Relaxed structures from a DFT study of the C11b MoSi2(110) / about 5 Å of melt-quenched TaN / C11b MoSi2(110) junction

They can include metastable forms and reference structures, such as a clean host or a free molecule. Learned potentials proposed many of the starting structures, and made any amorphous part.

One of the parted halves (25 Mo, 18 N, 50 Si and 18 Ta atoms), relaxed in r2SCAN with the first 30 atoms held:
111
Lattice="7.8366 0 0 -3.8877 11.2934 0 0 0 39" pbc="T T F"
Mo 1.962 1.129 6.5
Si 4.567 1.143 6.5
Si 7.194 1.116 6.5
Si 0.655 3.401 6.5
Si 3.282 3.375 6.5
Mo 5.887 3.388 6.5
Si -0.63 5.633 6.5
Mo 1.974 5.647 6.5
Si 4.579 5.66 6.5
Mo -1.938 7.905 6.5
Si 0.667 7.919 6.5
Si 3.294 7.892 6.5
Si -3.245 10.177 6.5
Si -0.618 10.151 6.5
Mo 1.987 10.164 6.5
Mo 0 0 8.764
Si 2.605 0.013 8.764
Si 1.32 2.245 8.764
Mo 3.924 2.259 8.764
Si 6.529 2.272 8.764
Mo 0.012 4.517 8.764
Si 2.617 4.531 8.764
Si 5.244 4.504 8.764
Si -1.295 6.789 8.764
Si 1.332 6.763 8.764
Mo 3.937 6.776 8.764
Si -2.58 9.021 8.764
Mo 0.025 9.035 8.764
Si 2.629 9.048 8.764
Si 1.344 11.28 8.764
Mo 1.961 1.129 11.019
Si 4.571 1.138 11.017
Si 7.189 1.117 11.042
Si 0.652 3.392 11.02
Si 3.283 3.371 11.023
Mo 5.891 3.388 11.021
Si -0.631 5.635 11.029
Mo 1.973 5.649 11.019
Si 4.583 5.659 11.029
Mo -1.938 7.907 11.026
Si 0.666 7.918 11.025
Si 3.295 7.896 11.028
Si -3.248 10.175 11.039
Si -0.624 10.155 11.019
Mo 1.98 10.161 11.021
Si 2.618 4.541 13.245
Si 1.306 2.251 13.306
Mo 3.927 2.255 13.265
Mo 0.023 4.516 13.286
Si 5.257 4.481 13.291
Si -1.299 6.783 13.297
Si 1.331 6.776 13.292
Mo 3.942 6.776 13.29
Si -2.589 9.022 13.334
Mo 0.005 9.027 13.282
Si 2.626 9.04 13.304
Si -1.296 11.292 13.288
Si 1.331 11.289 13.295
Mo 3.932 11.281 13.287
Si 6.536 2.258 13.366
Si 3.331 3.448 15.371
Mo 1.97 1.137 15.456
Si -0.662 5.58 15.471
Si 4.603 5.587 15.489
Mo 1.957 5.746 15.519
Si 0.592 7.931 15.471
Si -0.645 10.214 15.549
Mo 1.945 10.156 15.49
Si 7.201 1.041 15.639
Si 4.507 1.089 15.644
Mo 5.889 3.331 15.581
Si 0.817 3.502 15.588
Mo -1.994 7.826 15.619
Si 3.293 7.992 15.592
Si -3.264 10.186 15.601
Ta 0.281 2.312 17.731
Ta 3.176 2.292 17.667
N 1.857 6.533 17.698
Ta 3.992 6.528 17.789
Ta -0.774 6.359 17.933
N -2.325 7.847 17.907
Ta 1.888 8.753 17.914
Ta 5.908 0.596 17.994
Ta -1.144 9.497 17.97
N 3.731 4.335 18.152
Ta 1.828 4.742 18.481
Ta 5.581 3.784 18.565
N -0.157 4.264 18.663
N 0.083 8.051 18.691
N 3.096 10.095 18.926
N 0.627 10.43 18.856
N 1.729 1.653 19.043
N 4.626 1.946 19.121
N -2.145 10.296 19.639
Ta 3.264 0.41 19.793
Ta 0.247 0.46 19.885
N 3.91 6.478 20.008
Ta 4.253 8.628 19.961
N 2.021 4.329 20.447
Ta 5.704 6.005 20.64
Ta 0.054 7.788 20.624
Ta 1.745 10.137 20.608
Ta 0.1 3.923 20.734
Ta 5.721 1.88 20.812
N 5.797 3.969 20.751
N -1.878 7.974 21.013
Ta 2.242 6.171 21.148
N 2.259 8.259 21.131
N -0.115 1.972 21.256
N 4.535 0.403 21.406
N 0.088 5.869 21.485

One of the parted halves (25 Mo and 50 Si atoms), relaxed in r2SCAN with the first 30 atoms held:
75
Lattice="7.8366 0 0 -3.8877 11.2934 0 0 0 39" pbc="T T F"
Si 3.414 1.124 30.21
Mo 6.018 1.137 30.21
Si 0.786 1.151 30.21
Si -0.498 3.383 30.21
Mo 2.106 3.396 30.21
Si 4.711 3.409 30.21
Si 3.426 5.641 30.21
Mo -1.806 5.655 30.21
Si 0.798 5.668 30.21
Si -0.486 7.9 30.21
Mo 2.118 7.914 30.21
Si 4.723 7.927 30.21
Mo -1.794 10.172 30.21
Si 0.811 10.186 30.21
Si 3.438 10.159 30.21
Mo 4.056 0.008 32.474
Si 6.661 0.021 32.474
Mo 0.144 2.267 32.474
Si 2.748 2.28 32.474
Si 5.376 2.253 32.474
Si -1.164 4.539 32.474
Si 1.464 4.512 32.474
Mo 4.068 4.525 32.474
Mo 0.156 6.784 32.474
Si 2.761 6.798 32.474
Si 5.388 6.771 32.474
Si 1.476 9.03 32.474
Mo 4.081 9.043 32.474
Si -1.152 9.056 32.474
Si -2.436 11.288 32.474
Si 6.652 0.042 23.427
Si 5.388 2.237 23.427
Si 2.74 2.3 23.427
Si 1.476 4.496 23.427
Si -1.172 4.559 23.428
Si 2.752 6.817 23.428
Si 5.4 6.756 23.428
Si 1.487 9.014 23.428
Si -1.161 9.076 23.428
Si -2.425 11.273 23.428
Mo 4.057 0.01 23.519
Mo 0.146 2.269 23.519
Mo 4.07 4.528 23.519
Mo 0.158 6.787 23.519
Mo 4.082 9.045 23.519
Si 3.416 1.123 25.664
Mo 6.019 1.139 25.711
Si 0.786 1.156 25.664
Si -0.496 3.382 25.664
Mo 2.107 3.398 25.711
Si 4.711 3.414 25.664
Si 3.429 5.641 25.664
Mo -1.805 5.657 25.711
Si 0.798 5.673 25.664
Si -0.484 7.899 25.664
Mo 2.119 7.916 25.711
Si 4.722 7.932 25.664
Mo -1.793 10.174 25.711
Si 0.81 10.19 25.664
Si 3.441 10.158 25.664
Si 1.449 0.001 27.944
Si 6.664 0.017 27.944
Si 2.752 2.276 27.944
Si 5.373 2.26 27.944
Si -1.16 4.534 27.944
Si 1.461 4.519 27.944
Si 2.764 6.793 27.944
Si 5.386 6.777 27.944
Si 1.473 9.036 27.944
Si -1.148 9.052 27.944
Mo 4.057 0.009 27.96
Mo 0.145 2.268 27.96
Mo 4.069 4.527 27.96
Mo 0.157 6.785 27.96
Mo 4.081 9.044 27.96
